Relaxed structures from a DFT study of a neutral P atom on Si's site in Br-covered Si(001)-2×1

They can include metastable forms and reference structures, such as a clean host or a free molecule. Learned potentials proposed many of the starting structures, and made any amorphous part.

A slab (Br16H32PSi223, net moment 1 μB), relaxed in r2SCAN+rVV10 with the first 64 atoms held:
272
Lattice="15.3748 0 0 0 15.3748 0 0 0 32.5" pbc="T T F"
H 1.133 1.922 6
H 2.711 1.922 6
H 4.977 1.922 6
H 6.554 1.922 6
H 8.82 1.922 6
H 10.398 1.922 6
H 12.664 1.922 6
H 14.242 1.922 6
H 1.133 5.766 6
H 2.711 5.766 6
H 4.977 5.766 6
H 6.554 5.766 6
H 8.82 5.766 6
H 10.398 5.766 6
H 12.664 5.766 6
H 14.242 5.766 6
H 1.133 9.609 6
H 2.711 9.609 6
H 4.977 9.609 6
H 6.554 9.609 6
H 8.82 9.609 6
H 10.398 9.609 6
H 12.664 9.609 6
H 14.242 9.609 6
H 1.133 13.453 6
H 2.711 13.453 6
H 4.977 13.453 6
H 6.554 13.453 6
H 8.82 13.453 6
H 10.398 13.453 6
H 12.664 13.453 6
H 14.242 13.453 6
Si 0 1.922 6.968
Si 3.844 1.922 6.968
Si 7.687 1.922 6.968
Si 11.531 1.922 6.968
Si 0 5.766 6.968
Si 3.844 5.766 6.968
Si 7.687 5.766 6.968
Si 11.531 5.766 6.968
Si 0 9.609 6.968
Si 3.844 9.609 6.968
Si 7.687 9.609 6.968
Si 11.531 9.609 6.968
Si 0 13.453 6.968
Si 3.844 13.453 6.968
Si 7.687 13.453 6.968
Si 11.531 13.453 6.968
Si 0 0 8.327
Si 3.844 0 8.327
Si 7.687 0 8.327
Si 11.531 0 8.327
Si 0 3.844 8.327
Si 3.844 3.844 8.327
Si 7.687 3.844 8.327
Si 11.531 3.844 8.327
Si 0 7.687 8.327
Si 3.844 7.687 8.327
Si 7.687 7.687 8.327
Si 11.531 7.687 8.327
Si 0 11.531 8.327
Si 3.844 11.531 8.327
Si 7.687 11.531 8.327
Si 11.531 11.531 8.327
Si 1.922 -0.001 9.682
Si 5.766 0 9.687
Si 9.609 0 9.682
Si 13.453 0 9.687
Si 1.922 3.844 9.681
Si 5.766 3.844 9.687
Si 9.609 3.844 9.681
Si 13.453 3.843 9.687
Si 1.922 7.688 9.682
Si 5.766 7.688 9.686
Si 9.609 7.687 9.681
Si 13.453 7.688 9.687
Si 1.922 11.532 9.682
Si 5.766 11.531 9.687
Si 9.609 11.532 9.682
Si 13.453 11.531 9.687
Si 1.922 1.921 11.037
Si 5.766 1.922 11.047
Si 9.609 1.922 11.037
Si 13.453 1.922 11.047
Si 1.922 5.765 11.037
Si 5.766 5.766 11.047
Si 9.609 5.766 11.037
Si 13.453 5.765 11.047
Si 1.922 9.61 11.038
Si 5.766 9.609 11.047
Si 9.609 9.609 11.037
Si 13.453 9.609 11.047
Si 1.922 13.453 11.041
Si 5.766 13.453 11.048
Si 9.609 13.453 11.039
Si 13.452 13.453 11.048
Si 0.006 1.921 12.401
Si 3.838 1.922 12.401
Si 7.694 1.922 12.401
Si 11.525 1.922 12.401
Si 0.006 5.765 12.401
Si 3.838 5.766 12.401
Si 7.693 5.766 12.4
Si 11.525 5.766 12.401
Si 0.005 9.609 12.401
Si 3.838 9.61 12.401
Si 7.694 9.609 12.401
Si 11.524 9.609 12.401
Si 0.003 13.452 12.404
Si 3.84 13.453 12.404
Si 7.693 13.453 12.403
Si 11.525 13.453 12.403
Si 0.007 0.001 13.762
Si 3.838 0.002 13.762
Si 7.698 0.001 13.761
Si 11.521 0.001 13.761
Si 0.009 3.842 13.759
Si 3.834 3.843 13.759
Si 7.697 3.844 13.759
Si 11.522 3.844 13.759
Si 0.009 7.688 13.759
Si 3.835 7.689 13.759
Si 7.697 7.687 13.759
Si 11.522 7.687 13.759
Si 0.006 11.529 13.762
Si 3.837 11.53 13.762
Si 7.697 11.53 13.761
Si 11.521 11.53 13.761
Si 1.922 0 15.136
Si 5.77 0.004 15.104
Si 9.609 0 15.14
Si 13.451 0.003 15.103
Si 1.922 3.843 15.136
Si 5.766 3.843 15.097
Si 9.61 3.843 15.137
Si 13.452 3.843 15.098
Si 1.922 7.688 15.136
Si 5.767 7.689 15.098
Si 9.609 7.688 15.137
Si 13.453 7.688 15.097
Si 1.922 11.531 15.136
Si 5.768 11.528 15.102
Si 9.609 11.531 15.14
Si 13.449 11.528 15.104
Si 5.763 5.766 16.445
Si 13.456 5.765 16.445
Si 5.766 13.453 16.449
Si 13.453 13.453 16.449
Si 1.922 1.921 16.503
Si 5.771 1.928 16.457
Si 9.61 1.924 16.508
Si 13.449 1.926 16.456
Si 1.922 5.765 16.502
Si 9.609 5.766 16.504
Si 1.922 9.61 16.503
Si 5.77 9.605 16.456
Si 9.609 9.607 16.508
Si 13.448 9.603 16.457
Si 1.922 13.453 16.502
Si 9.609 13.453 16.508
Si 3.872 1.921 17.834
Si 7.668 1.925 17.847
Si 11.551 1.925 17.846
Si 15.347 1.919 17.834
Si 3.873 5.766 17.833
Si 7.653 5.766 17.83
Si 11.565 5.765 17.83
Si 15.346 5.765 17.832
Si 3.871 9.612 17.834
Si 7.667 9.606 17.846
Si 11.55 9.606 17.847
Si 15.346 9.61 17.834
Si 3.873 13.453 17.832
Si 7.656 13.453 17.836
Si 11.563 13.453 17.836
Si 15.345 13.453 17.832
Si 3.886 -0.001 19.191
Si 11.576 -0.001 19.197
Si 3.883 3.844 19.189
Si 15.337 3.842 19.188
Si 7.64 3.857 19.201
Si 11.583 3.857 19.199
Si 3.882 7.689 19.188
Si 7.636 7.674 19.199
Si 11.579 7.674 19.201
Si 15.336 7.687 19.189
Si 3.887 11.534 19.192
Si 7.643 11.532 19.197
Si 11.577 11.533 19.197
Si 15.332 11.533 19.191
Si 7.642 15.373 19.196
Si 15.332 15.372 19.192
Si 1.921 -0.001 20.458
Si 1.923 3.843 20.461
Si 9.614 3.835 20.464
Si 1.921 7.688 20.461
Si 9.605 7.697 20.463
Si 1.923 11.532 20.458
Si 9.611 11.533 20.456
Si 9.608 15.373 20.456
Si 5.757 3.838 20.635
Si 13.461 3.839 20.635
Si 5.758 7.692 20.635
Si 13.462 7.693 20.635
Si 5.761 11.538 20.639
Si 13.456 11.537 20.639
Si 5.762 15.369 20.639
Si 13.458 15.368 20.639
P 9.609 5.765 21.75
Si 1.921 1.92 21.784
Si 9.61 1.918 21.784
Si 1.922 5.765 21.788
Si 1.922 9.611 21.784
Si 9.609 9.613 21.784
Si 1.922 13.453 21.786
Si 9.609 13.453 21.789
Si 5.758 1.916 22.027
Si 13.462 1.916 22.026
Si 5.771 5.766 22.006
Si 13.448 5.765 22.006
Si 5.757 9.615 22.026
Si 13.461 9.615 22.027
Si 5.764 13.453 22.037
Si 13.454 13.452 22.037
Si 7.814 5.768 23.228
Si 11.405 5.763 23.228
Si 0.098 1.919 23.275
Si 3.745 1.919 23.274
Si 7.778 1.902 23.255
Si 11.442 1.902 23.255
Si 0.084 5.766 23.281
Si 3.759 5.765 23.28
Si 0.099 9.612 23.275
Si 3.745 9.612 23.275
Si 7.777 9.629 23.255
Si 11.441 9.629 23.255
Si 0.097 13.454 23.276
Si 3.747 13.452 23.275
Si 7.783 13.455 23.274
Si 11.436 13.451 23.274
Si 8.417 3.822 24.422
Si 10.807 3.82 24.425
Si 8.413 7.711 24.425
Si 10.802 7.709 24.422
Si 0.716 -0.001 24.486
Si 0.714 3.843 24.484
Si 3.129 3.842 24.482
Si 0.714 7.689 24.483
Si 3.13 7.688 24.483
Si 0.717 11.533 24.486
Si 3.128 11.532 24.486
Si 8.405 11.535 24.476
Si 10.813 11.533 24.476
Si 3.127 15.372 24.486
Si 8.407 15.372 24.476
Si 10.815 15.37 24.476
Br 7.653 3.893 26.505
Br 11.577 3.888 26.506
Br 7.644 7.643 26.506
Br 11.566 7.637 26.504
Br 7.667 0.02 26.572
Br 11.549 0.015 26.573
Br 15.355 0.001 26.583
Br 3.859 3.84 26.579
Br 15.372 3.841 26.587
Br 3.848 7.69 26.586
Br 15.361 7.693 26.581
Br 3.865 11.531 26.582
Br 7.671 11.515 26.573
Br 11.554 11.51 26.571
Br 15.36 11.533 26.584
Br 3.86 15.373 26.583

A slab (Br16H32PSi223), relaxed in r2SCAN+rVV10 with the first 64 atoms held:
272
Lattice="15.3748 0 0 0 15.3748 0 0 0 32.5" pbc="T T F"
H 1.133 1.922 6
H 2.711 1.922 6
H 4.977 1.922 6
H 6.554 1.922 6
H 8.82 1.922 6
H 10.398 1.922 6
H 12.664 1.922 6
H 14.242 1.922 6
H 1.133 5.766 6
H 2.711 5.766 6
H 4.977 5.766 6
H 6.554 5.766 6
H 8.82 5.766 6
H 10.398 5.766 6
H 12.664 5.766 6
H 14.242 5.766 6
H 1.133 9.609 6
H 2.711 9.609 6
H 4.977 9.609 6
H 6.554 9.609 6
H 8.82 9.609 6
H 10.398 9.609 6
H 12.664 9.609 6
H 14.242 9.609 6
H 1.133 13.453 6
H 2.711 13.453 6
H 4.977 13.453 6
H 6.554 13.453 6
H 8.82 13.453 6
H 10.398 13.453 6
H 12.664 13.453 6
H 14.242 13.453 6
Si 0 1.922 6.968
Si 3.844 1.922 6.968
Si 7.687 1.922 6.968
Si 11.531 1.922 6.968
Si 0 5.766 6.968
Si 3.844 5.766 6.968
Si 7.687 5.766 6.968
Si 11.531 5.766 6.968
Si 0 9.609 6.968
Si 3.844 9.609 6.968
Si 7.687 9.609 6.968
Si 11.531 9.609 6.968
Si 0 13.453 6.968
Si 3.844 13.453 6.968
Si 7.687 13.453 6.968
Si 11.531 13.453 6.968
Si 0 0 8.327
Si 3.844 0 8.327
Si 7.687 0 8.327
Si 11.531 0 8.327
Si 0 3.844 8.327
Si 3.844 3.844 8.327
Si 7.687 3.844 8.327
Si 11.531 3.844 8.327
Si 0 7.687 8.327
Si 3.844 7.687 8.327
Si 7.687 7.687 8.327
Si 11.531 7.687 8.327
Si 0 11.531 8.327
Si 3.844 11.531 8.327
Si 7.687 11.531 8.327
Si 11.531 11.531 8.327
Si 1.921 0 9.681
Si 5.766 0 9.686
Si 9.61 0 9.681
Si 13.453 0 9.688
Si 1.922 3.844 9.681
Si 5.766 3.843 9.686
Si 9.609 3.844 9.681
Si 13.453 3.844 9.687
Si 1.922 7.688 9.681
Si 5.766 7.688 9.686
Si 9.609 7.687 9.681
Si 13.453 7.687 9.687
Si 1.922 11.531 9.681
Si 5.766 11.532 9.686
Si 9.609 11.531 9.681
Si 13.453 11.531 9.687
Si 1.921 1.922 11.038
Si 5.766 1.922 11.048
Si 9.61 1.922 11.037
Si 13.453 1.923 11.05
Si 1.921 5.766 11.037
Si 5.766 5.765 11.047
Si 9.61 5.766 11.037
Si 13.453 5.766 11.049
Si 1.921 9.609 11.037
Si 5.765 9.61 11.047
Si 9.61 9.609 11.037
Si 13.453 9.609 11.049
Si 1.921 13.453 11.038
Si 5.765 13.453 11.048
Si 9.61 13.453 11.038
Si 13.452 13.451 11.05
Si 0.007 1.924 12.405
Si 3.837 1.922 12.4
Si 7.695 1.922 12.401
Si 11.525 1.923 12.404
Si 0.007 5.766 12.403
Si 3.838 5.765 12.4
Si 7.694 5.765 12.4
Si 11.525 5.765 12.403
Si 0.007 9.609 12.403
Si 3.837 9.61 12.4
Si 7.694 9.61 12.4
Si 11.524 9.609 12.403
Si 0.006 13.451 12.404
Si 3.837 13.453 12.401
Si 7.694 13.453 12.401
Si 11.524 13.45 12.405
Si 0.009 0 13.759
Si 3.833 0 13.758
Si 7.698 0 13.758
Si 11.522 0 13.759
Si 0.013 3.847 13.765
Si 3.833 3.844 13.757
Si 7.699 3.844 13.758
Si 11.52 3.846 13.763
Si 0.01 7.688 13.761
Si 3.833 7.688 13.757
Si 7.698 7.687 13.757
Si 11.521 7.687 13.761
Si 0.011 11.529 13.764
Si 3.832 11.531 13.758
Si 7.698 11.531 13.757
Si 11.519 11.527 13.765
Si 1.921 0.001 15.137
Si 5.766 0 15.094
Si 9.61 0 15.137
Si 13.453 0 15.098
Si 1.928 3.847 15.145
Si 5.766 3.839 15.092
Si 9.606 3.846 15.144
Si 13.453 3.844 15.1
Si 1.924 7.688 15.14
Si 5.766 7.687 15.093
Si 9.607 7.687 15.14
Si 13.453 7.687 15.1
Si 1.925 11.529 15.144
Si 5.765 11.536 15.092
Si 9.604 11.527 15.145
Si 13.453 11.531 15.1
Si 5.766 1.921 16.447
Si 13.453 1.922 16.45
Si 5.766 5.763 16.44
Si 5.766 9.612 16.44
Si 5.765 13.454 16.447
Si 13.453 13.453 16.45
Si 1.92 1.921 16.508
Si 9.612 1.92 16.507
Si 1.925 5.775 16.518
Si 9.608 5.773 16.516
Si 13.454 5.766 16.451
Si 1.923 9.602 16.516
Si 9.606 9.6 16.518
Si 13.453 9.609 16.451
Si 1.919 13.455 16.507
Si 9.611 13.453 16.508
Si 3.875 1.92 17.833
Si 7.658 1.916 17.832
Si 11.563 1.921 17.839
Si 15.343 1.92 17.838
Si 3.891 5.759 17.842
Si 7.643 5.753 17.839
Si 11.563 5.764 17.84
Si 15.345 5.763 17.841
Si 3.889 9.622 17.839
Si 7.641 9.616 17.842
Si 11.562 9.611 17.841
Si 15.344 9.611 17.84
Si 3.873 13.459 17.832
Si 7.657 13.455 17.832
Si 11.563 13.455 17.838
Si 15.343 13.454 17.838
Si 3.887 0.002 19.195
Si 11.58 0.001 19.199
Si 15.327 -0.001 19.199
Si 3.885 3.838 19.195
Si 7.648 3.834 19.193
Si 11.58 3.842 19.198
Si 15.327 3.841 19.197
Si 3.892 7.692 19.19
Si 7.64 7.683 19.189
Si 11.571 7.688 19.193
Si 15.336 7.687 19.192
Si 3.883 11.541 19.193
Si 7.646 11.537 19.194
Si 11.579 11.534 19.198
Si 15.326 11.533 19.198
Si 7.644 15.373 19.195
Si 1.921 0.001 20.46
Si 9.61 -0.001 20.46
Si 1.92 3.841 20.462
Si 9.613 3.839 20.462
Si 1.928 7.69 20.474
Si 9.603 7.685 20.474
Si 1.919 11.536 20.462
Si 9.612 11.534 20.462
Si 5.766 0 20.639
Si 5.767 3.848 20.63
P 5.766 7.688 20.634
Si 5.764 11.527 20.629
Si 13.453 0 20.655
Si 13.454 3.842 20.652
Si 13.453 7.687 20.652
Si 13.453 11.533 20.652
Si 1.922 1.92 21.79
Si 9.61 1.918 21.791
Si 1.915 5.764 21.787
Si 9.619 5.76 21.789
Si 1.913 9.615 21.789
Si 9.616 9.611 21.787
Si 1.921 13.457 21.791
Si 9.609 13.455 21.79
Si 5.767 1.928 22.042
Si 13.454 1.923 22.048
Si 5.768 5.774 22.03
Si 13.454 5.764 22.043
Si 5.763 9.601 22.029
Si 13.452 9.61 22.043
Si 5.764 13.447 22.042
Si 13.453 13.452 22.048
Si 0.101 1.924 23.284
Si 3.75 1.918 23.275
Si 7.783 1.919 23.277
Si 11.432 1.92 23.284
Si 0.096 5.769 23.283
Si 3.742 5.783 23.267
Si 7.793 5.783 23.269
Si 11.438 5.765 23.284
Si 0.094 9.61 23.285
Si 3.739 9.593 23.268
Si 7.789 9.591 23.267
Si 11.435 9.606 23.283
Si 0.1 13.455 23.284
Si 3.748 13.456 23.277
Si 7.781 13.457 23.276
Si 11.43 13.451 23.284
Si 0.718 0.002 24.496
Si 3.13 0 24.495
Si 8.401 0 24.495
Si 0.728 3.849 24.489
Si 3.145 3.846 24.476
Si 8.391 3.845 24.479
Si 10.807 3.845 24.49
Si 0.712 7.689 24.497
Si 3.122 7.688 24.497
Si 8.41 7.688 24.498
Si 10.82 7.685 24.496
Si 0.724 11.53 24.49
Si 3.141 11.53 24.479
Si 8.386 11.529 24.476
Si 10.803 11.526 24.489
Si 10.813 15.373 24.496
Br 3.867 0.001 26.591
Br 7.666 -0.001 26.591
Br 15.36 0.004 26.594
Br 11.536 3.843 26.589
Br 0.003 3.853 26.59
Br 3.878 3.857 26.572
Br 7.659 3.856 26.576
Br 3.87 7.689 26.587
Br 7.664 7.687 26.588
Br 11.551 7.684 26.594
Br 15.357 7.691 26.595
Br 3.871 11.518 26.576
Br 7.653 11.517 26.573
Br 11.529 11.522 26.589
Br 15.371 11.532 26.59
Br 11.548 15.37 26.593

A slab (Br16H32PSi223), relaxed in r2SCAN+rVV10 with the first 64 atoms held:
272
Lattice="15.3748 0 0 0 15.3748 0 0 0 32.5" pbc="T T F"
H 1.133 1.922 6
H 2.711 1.922 6
H 4.977 1.922 6
H 6.554 1.922 6
H 8.82 1.922 6
H 10.398 1.922 6
H 12.664 1.922 6
H 14.242 1.922 6
H 1.133 5.766 6
H 2.711 5.766 6
H 4.977 5.766 6
H 6.554 5.766 6
H 8.82 5.766 6
H 10.398 5.766 6
H 12.664 5.766 6
H 14.242 5.766 6
H 1.133 9.609 6
H 2.711 9.609 6
H 4.977 9.609 6
H 6.554 9.609 6
H 8.82 9.609 6
H 10.398 9.609 6
H 12.664 9.609 6
H 14.242 9.609 6
H 1.133 13.453 6
H 2.711 13.453 6
H 4.977 13.453 6
H 6.554 13.453 6
H 8.82 13.453 6
H 10.398 13.453 6
H 12.664 13.453 6
H 14.242 13.453 6
Si 0 1.922 6.968
Si 3.844 1.922 6.968
Si 7.687 1.922 6.968
Si 11.531 1.922 6.968
Si 0 5.766 6.968
Si 3.844 5.766 6.968
Si 7.687 5.766 6.968
Si 11.531 5.766 6.968
Si 0 9.609 6.968
Si 3.844 9.609 6.968
Si 7.687 9.609 6.968
Si 11.531 9.609 6.968
Si 0 13.453 6.968
Si 3.844 13.453 6.968
Si 7.687 13.453 6.968
Si 11.531 13.453 6.968
Si 0 0 8.327
Si 3.844 0 8.327
Si 7.687 0 8.327
Si 11.531 0 8.327
Si 0 3.844 8.327
Si 3.844 3.844 8.327
Si 7.687 3.844 8.327
Si 11.531 3.844 8.327
Si 0 7.687 8.327
Si 3.844 7.687 8.327
Si 7.687 7.687 8.327
Si 11.531 7.687 8.327
Si 0 11.531 8.327
Si 3.844 11.531 8.327
Si 7.687 11.531 8.327
Si 11.531 11.531 8.327
Si 1.922 0 9.684
Si 5.765 0 9.686
Si 9.609 0 9.681
Si 13.453 0 9.686
Si 1.922 3.844 9.681
Si 5.765 3.844 9.686
Si 9.609 3.843 9.681
Si 13.453 3.843 9.686
Si 1.922 7.687 9.682
Si 5.766 7.688 9.686
Si 9.609 7.687 9.68
Si 13.453 7.687 9.686
Si 1.922 11.531 9.682
Si 5.765 11.532 9.686
Si 9.609 11.532 9.681
Si 13.453 11.531 9.686
Si 1.922 1.924 11.041
Si 5.765 1.923 11.048
Si 9.61 1.922 11.038
Si 13.454 1.922 11.047
Si 1.922 5.766 11.039
Si 5.765 5.766 11.047
Si 9.609 5.766 11.037
Si 13.454 5.765 11.047
Si 1.922 9.609 11.039
Si 5.765 9.609 11.047
Si 9.609 9.609 11.037
Si 13.453 9.609 11.047
Si 1.921 13.451 11.041
Si 5.765 13.453 11.047
Si 9.609 13.453 11.038
Si 13.454 13.452 11.048
Si 0.005 1.924 12.405
Si 3.839 1.925 12.405
Si 7.693 1.922 12.401
Si 11.526 1.921 12.4
Si 0.005 5.766 12.402
Si 3.839 5.766 12.402
Si 7.694 5.766 12.4
Si 11.525 5.765 12.4
Si 0.005 9.609 12.402
Si 3.839 9.609 12.402
Si 7.693 9.61 12.4
Si 11.525 9.61 12.4
Si 0.004 13.45 12.405
Si 3.839 13.451 12.405
Si 7.692 13.454 12.401
Si 11.526 13.453 12.401
Si 0.01 0 13.759
Si 3.834 0 13.759
Si 7.697 0.001 13.759
Si 11.522 0 13.758
Si 0.007 3.847 13.764
Si 3.838 3.848 13.765
Si 7.696 3.844 13.758
Si 11.524 3.844 13.758
Si 0.01 7.687 13.76
Si 3.834 7.688 13.76
Si 7.697 7.688 13.756
Si 11.522 7.687 13.757
Si 0.006 11.527 13.765
Si 3.837 11.528 13.764
Si 7.695 11.531 13.758
Si 11.522 11.531 13.758
Si 1.922 0 15.138
Si 5.765 0.001 15.097
Si 9.609 0 15.135
Si 13.454 0 15.097
Si 1.922 3.844 15.14
Si 5.772 3.849 15.105
Si 9.61 3.839 15.133
Si 13.448 3.847 15.105
Si 1.922 7.687 15.139
Si 5.768 7.688 15.099
Si 9.609 7.687 15.133
Si 13.451 7.687 15.099
Si 1.922 11.53 15.14
Si 5.77 11.527 15.105
Si 9.609 11.537 15.133
Si 13.447 11.526 15.105
Si 5.764 1.922 16.449
Si 13.455 1.921 16.449
Si 5.764 13.454 16.449
Si 13.455 13.453 16.449
Si 1.922 1.922 16.506
Si 9.61 1.921 16.506
Si 1.923 5.766 16.507
Si 5.77 5.776 16.461
Si 9.61 5.762 16.497
Si 13.452 5.774 16.459
Si 1.922 9.609 16.507
Si 5.767 9.6 16.459
Si 9.609 9.613 16.497
Si 13.449 9.599 16.461
Si 1.922 13.453 16.506
Si 9.609 13.454 16.506
Si 3.873 1.923 17.837
Si 7.657 1.917 17.833
Si 11.563 1.918 17.832
Si 15.346 1.92 17.837
Si 3.874 5.766 17.84
Si 7.674 5.757 17.843
Si 11.547 5.758 17.842
Si 15.346 5.763 17.839
Si 3.873 9.612 17.839
Si 7.672 9.617 17.841
Si 11.544 9.618 17.842
Si 15.345 9.609 17.84
Si 3.873 13.455 17.837
Si 7.656 13.457 17.832
Si 11.562 13.458 17.833
Si 15.346 13.452 17.836
Si 3.886 0.001 19.195
Si 7.639 0 19.195
Si 11.58 0 19.195
Si 15.333 -0.001 19.195
Si 3.887 3.844 19.197
Si 7.636 3.835 19.193
Si 11.584 3.837 19.193
Si 15.333 3.841 19.196
Si 3.894 7.689 19.192
Si 7.651 7.688 19.197
Si 11.568 7.687 19.197
Si 15.325 7.686 19.192
Si 3.886 11.534 19.196
Si 7.635 11.537 19.193
Si 11.583 11.54 19.194
Si 15.332 11.531 19.197
Si 9.611 3.85 20.441
Si 9.608 11.524 20.441
Si 1.922 0 20.464
Si 9.609 0 20.451
Si 1.923 3.843 20.467
Si 1.922 7.687 20.471
P 9.61 7.687 20.457
Si 1.921 11.532 20.467
Si 5.761 0 20.643
Si 13.457 0 20.643
Si 5.762 3.841 20.646
Si 13.458 3.841 20.646
Si 5.761 11.534 20.646
Si 13.457 11.534 20.646
Si 5.771 7.689 20.66
Si 13.449 7.686 20.66
Si 1.923 1.921 21.794
Si 9.611 1.93 21.787
Si 1.922 5.763 21.795
Si 9.611 5.775 21.775
Si 1.922 9.612 21.795
Si 9.608 9.599 21.774
Si 9.608 13.444 21.787
Si 1.921 13.454 21.794
Si 5.76 1.919 22.038
Si 13.46 1.918 22.038
Si 5.755 5.764 22.038
Si 13.465 5.762 22.04
Si 5.755 9.613 22.04
Si 13.464 9.611 22.039
Si 5.759 13.457 22.038
Si 13.459 13.456 22.038
Si 0.098 1.922 23.284
Si 3.747 1.92 23.284
Si 7.781 1.921 23.269
Si 11.44 1.917 23.268
Si 0.101 5.766 23.29
Si 3.744 5.764 23.289
Si 7.779 5.787 23.258
Si 11.441 5.782 23.261
Si 0.1 9.61 23.29
Si 3.744 9.609 23.289
Si 7.778 9.593 23.261
Si 11.44 9.588 23.258
Si 0.097 13.455 23.284
Si 3.746 13.453 23.284
Si 7.779 13.458 23.268
Si 11.438 13.454 23.268
Si 0.716 0.001 24.496
Si 3.129 -0.001 24.496
Si 8.404 0.002 24.484
Si 10.815 -0.001 24.484
Si 0.717 3.841 24.498
Si 3.129 3.84 24.498
Si 8.408 3.849 24.453
Si 10.811 3.845 24.454
Si 0.716 7.688 24.5
Si 3.129 7.687 24.5
Si 8.404 7.689 24.493
Si 10.815 7.686 24.492
Si 0.715 11.535 24.498
Si 3.127 11.534 24.497
Si 8.408 11.53 24.454
Si 10.811 11.526 24.452
Br 7.662 3.886 26.546
Br 11.555 3.875 26.548
Br 7.663 11.499 26.548
Br 11.557 11.488 26.545
Br 3.862 -0.001 26.593
Br 7.67 0.002 26.581
Br 15.359 0.002 26.594
Br 3.861 3.839 26.596
Br 15.359 3.844 26.596
Br 3.862 7.688 26.597
Br 7.665 7.689 26.584
Br 11.556 7.683 26.583
Br 15.359 7.688 26.598
Br 3.859 11.531 26.596
Br 15.358 11.535 26.596
Br 11.551 15.371 26.58
